Relaxed point defects in Ba2InPaO6 (R-3)

Each is one defect in a periodic cell, named by the atoms that it adds and removes. Nearby atoms may have rearranged, and its site needn't be the most stable one. Unless it was free, the lattice is the bulk crystal's, which may come from another functional.

K in place of one Ba atom (Ba11In6KO36Pa6, charge +1), loosely relaxed in r2SCAN:
60
Lattice="3.0553 1.764 -9.8925 -3.0553 8.82 -4.9463 6.1107 7.056 4.9463" pbc="T T T"
K -0.152 10.783 -11.298
O 3.357 10.638 -11.207
O 1.264 8.598 -10.571
In 3.045 12.349 -9.9
O 0.457 9.008 -9.349
O 2.914 3.588 -8.8
O 4.719 11.625 -8.684
O 2.905 14.139 -8.652
Ba 6.008 14.089 -8.726
O 4.667 6.021 -8.626
O 1.611 6.39 -8.645
Ba 3.168 8.793 -8.536
O 1.711 11.441 -8.468
Pa 0.052 10.576 -7.522
Pa 3.034 5.283 -7.427
Pa 6.126 10.589 -7.419
O -1.572 9.635 -6.468
O 1.396 9.456 -6.281
O 6.49 12.434 -6.318
O 4.489 4.306 -6.177
O 1.374 4.607 -6.177
Ba 6.096 7.043 -6.157
O 3.258 7.055 -6.188
O 7.547 9.514 -6.206
Ba 2.982 12.337 -6.181
Ba -0.029 6.999 -6.06
O 4.493 9.938 -6.13
O 4.447 14.727 -6.094
In -0.013 3.524 -4.912
In 3.031 8.798 -4.932
In 6.056 13.931 -4.947
O 1.662 2.86 -3.673
Ba 3.095 5.318 -3.727
O 1.567 7.654 -3.714
O 7.697 7.778 -3.734
O -1.383 8.106 -3.727
O 4.663 8.072 -3.691
O 2.781 10.533 -3.684
Ba 6.127 10.476 -3.655
Ba -0.028 10.603 -3.677
O 1.647 13.374 -3.749
O 4.735 13.001 -3.628
O -0.347 5.295 -3.55
Pa 3.035 12.313 -2.461
Pa 6.133 7.039 -2.442
Pa -0.046 7.106 -2.404
Ba 0.1 3.421 -1.276
O 4.436 6.263 -1.291
O 3.151 3.386 -1.178
O 1.312 6.002 -1.181
Ba 3.097 8.786 -1.24
O 6.188 8.802 -1.234
O 4.422 11.268 -1.171
O 1.398 11.688 -1.223
O 3.242 14.049 -1.207
In 3.023 5.258 -0.006
In 3.065 15.848 -0.023
O 2.917 7.041 1.246
Ba 5.973 7.011 1.229
O 4.725 9.434 1.239

K in place of one Ba atom (Ba25In13KO78Pa13, charge -1), relaxed in r2SCAN:
130
Lattice="12.2213 -3.528 4.9463 9.166 8.82 -4.9463 -3.0553 12.348 4.9463" pbc="T T T"
In 9.169 8.82 -4.938
O 7.747 7.694 -3.759
O 10.883 8.144 -3.797
O 8.92 10.639 -3.792
Pa 6.131 7.067 -2.469
Pa 12.205 7.066 -2.469
Pa 9.17 12.327 -2.468
O 10.595 6.322 -1.263
O 4.438 6.384 -1.277
O 16.66 6.402 -1.267
O 7.476 11.711 -1.262
O 3.314 3.512 -1.226
Ba 6.11 3.529 -1.247
O 7.48 5.914 -1.224
O 13.611 5.946 -1.236
O 6.264 8.81 -1.227
K 9.161 8.821 -1.24
O 12.513 8.823 -1.237
Ba 15.277 8.821 -1.25
O 10.598 11.317 -1.229
Ba 6.115 14.113 -1.247
O 9.41 14.114 -1.246
O 7.488 16.533 -1.221
In 3.061 5.292 -0.003
In 9.166 5.306 -0.007
In 15.279 5.295 -0.002
In 6.125 10.58 -0.003
In 12.213 10.576 -0.005
In 9.167 15.875 -0.002
O 5.838 1.769 1.236
Ba 9.177 1.77 1.241
O 11.963 1.774 1.227
O 7.779 4.166 1.246
O 13.893 4.175 1.247
O 10.836 4.63 1.237
O 16.95 4.632 1.216
O 4.732 4.654 1.235
O 2.799 7.069 1.222
Ba 6.128 7.068 1.236
Ba 12.21 7.062 1.235
O 15.016 7.057 1.241
O 1.678 9.939 1.228
O 13.909 9.941 1.226
Ba 3.062 12.342 1.245
Ba 9.179 12.334 1.236
O 5.844 12.363 1.229
O 11.981 12.358 1.242
Ba 15.277 12.351 1.245
O 13.894 14.768 1.25
O 4.736 15.238 1.232
O 10.843 15.223 1.223
O 8.929 17.643 1.229
Ba 3.04 1.761 1.255
O 1.668 4.2 1.255
O 8.914 7.012 1.302
Ba 18.356 7.046 1.259
O 4.718 9.488 1.268
O 10.88 9.502 1.323
O 16.953 9.467 1.256
O 7.743 9.959 1.296
O 7.787 14.759 1.258
Ba 6.123 17.659 1.258
Pa 6.115 3.529 2.472
Pa 12.227 3.528 2.472
Pa 3.056 8.821 2.473
Pa 9.17 8.821 2.455
Pa 15.278 8.823 2.474
Pa 6.112 14.11 2.473
Pa 12.225 14.114 2.472
O 9.431 -0.01 3.718
Ba 12.222 -0.006 3.707
O 7.506 2.412 3.709
O 13.608 2.411 3.71
O 4.461 2.881 3.704
O 10.562 2.87 3.697
Ba 3.041 5.276 3.697
O 6.381 5.288 3.708
Ba 9.169 5.3 3.691
O 12.488 5.289 3.707
Ba 15.3 5.289 3.702
O 4.439 7.698 3.708
O 10.54 7.707 3.73
O 16.649 7.72 3.729
O 1.387 8.159 3.682
O 7.502 8.17 3.692
O 13.606 8.177 3.694
Ba -0.007 10.583 3.706
O 3.315 10.575 3.72
Ba 6.116 10.577 3.692
O 9.425 10.567 3.728
Ba 12.212 10.584 3.691
O 15.54 10.587 3.711
O 1.384 12.988 3.711
O 7.492 12.989 3.715
O 13.609 13.003 3.719
O 4.438 13.458 3.691
O 10.553 13.456 3.686
O 16.658 13.465 3.682
O 6.368 15.855 3.721
Ba 9.161 15.894 3.697
O 12.479 15.874 3.703
Ba 15.282 15.881 3.713
In 6.114 7.058 4.942
In 12.222 7.055 4.943
In 9.17 12.348 4.945
In 15.283 12.354 4.949
In 9.172 1.76 4.95
In 3.053 12.346 4.951
O 10.844 1.119 6.186
O 8.906 3.527 6.188
Ba 12.228 3.512 6.195
O 10.846 5.932 6.199
O 7.789 6.405 6.164
Ba 3.047 8.825 6.198
O 5.848 8.835 6.166
Ba 9.168 8.821 6.181
O 11.964 8.825 6.177
O 1.677 11.231 6.212
O 7.787 11.245 6.209
O 13.899 11.237 6.205
O 4.734 11.713 6.181
O 10.85 11.709 6.174
Ba 12.24 14.12 6.198
O 15.021 14.12 6.183
Pa 9.167 5.293 7.415
Pa 6.114 10.585 7.417
Pa 12.224 10.581 7.417
O 9.421 7.057 8.633
O 7.495 9.465 8.643
O 10.551 9.926 8.613
